Relaxed structures: PtTe2 on GeSe

In the stack, the two sheets are strained by up to about 3% to share a cell.

The stack (Ge24Pt15Se24Te30), relaxed in r2SCAN+rVV10:
93
Lattice="11.8838 0 0 2.2839 17.3336 0 0 0 22.7513" pbc="T T F"
Ge 10.285 8.495 6.932
Ge 12.641 11.376 6.897
Ge 3.134 14.263 6.912
Ge 5.535 2.735 7.022
Ge 11.478 2.737 7.022
Ge 1.979 5.619 7.011
Ge 7.93 5.618 7.009
Ge 4.322 8.509 7.005
Ge 6.667 11.4 7.004
Ge 9.04 14.289 7.004
Ge 5.473 17.162 6.989
Ge 11.411 17.179 7.021
Se 5.714 0.19 7.134
Se 4.502 5.959 7.117
Se 12.802 8.845 7.13
Se 6.844 8.852 7.086
Se 3.286 11.727 7.076
Se 9.197 11.744 7.099
Se 5.66 14.62 7.088
Se 11.571 14.638 7.148
Se 11.649 0.194 7.179
Se 2.126 3.073 7.166
Se 8.065 3.08 7.186
Se 10.446 5.964 7.189
Se 9.843 8.86 9.394
Se 12.214 11.72 9.358
Se 2.705 14.59 9.384
Se 2.765 0.152 9.468
Se 8.684 0.162 9.502
Se 5.108 3.067 9.504
Se 11.053 3.068 9.506
Se 1.562 5.963 9.5
Se 7.478 5.975 9.476
Se 3.909 8.849 9.494
Se 6.255 11.713 9.49
Se 8.614 14.594 9.487
Ge 2.569 2.704 9.649
Ge 4.938 5.625 9.603
Ge 1.37 8.511 9.646
Ge 7.308 8.525 9.566
Ge 3.707 11.402 9.581
Ge 9.679 11.401 9.561
Ge 6.078 14.266 9.582
Ge 12.061 14.254 9.596
Ge 2.516 17.124 9.642
Ge 8.437 17.147 9.613
Ge 8.516 2.714 9.667
Ge 10.913 5.616 9.682
Te 6.272 1.331 12.927
Te 10.219 1.332 12.944
Te 4.338 4.792 12.94
Te 8.314 4.786 12.935
Te 12.252 4.79 12.949
Te 6.378 8.248 12.936
Te 10.35 8.254 12.948
Te 4.46 11.72 12.943
Te 8.421 11.721 12.939
Te 6.511 15.199 12.934
Te 10.465 15.196 12.942
Te 2.291 1.343 12.95
Te 2.411 8.246 12.951
Te 12.38 11.735 12.957
Te 2.533 15.216 12.958
Pt 4.276 0.173 14.325
Pt 8.232 0.166 14.336
Pt 2.351 3.633 14.343
Pt 6.319 3.632 14.327
Pt 10.27 3.629 14.347
Pt 4.394 7.087 14.34
Pt 8.356 7.093 14.332
Pt 12.311 7.091 14.349
Pt 2.47 10.56 14.336
Pt 6.435 10.556 14.333
Pt 10.393 10.563 14.341
Pt 4.516 14.037 14.327
Pt 8.477 14.03 14.334
Pt 12.433 14.038 14.349
Pt 0.306 0.176 14.352
Te 0.363 2.478 15.75
Te 4.331 2.475 15.726
Te 8.279 2.468 15.734
Te 2.405 5.928 15.746
Te 6.37 5.933 15.731
Te 10.319 5.934 15.739
Te 4.442 9.389 15.73
Te 8.405 9.396 15.733
Te 12.366 9.4 15.736
Te 2.532 12.868 15.728
Te 6.483 12.859 15.721
Te 10.443 12.869 15.738
Te 4.575 16.342 15.725
Te 8.524 16.336 15.723
Te 12.485 16.345 15.744
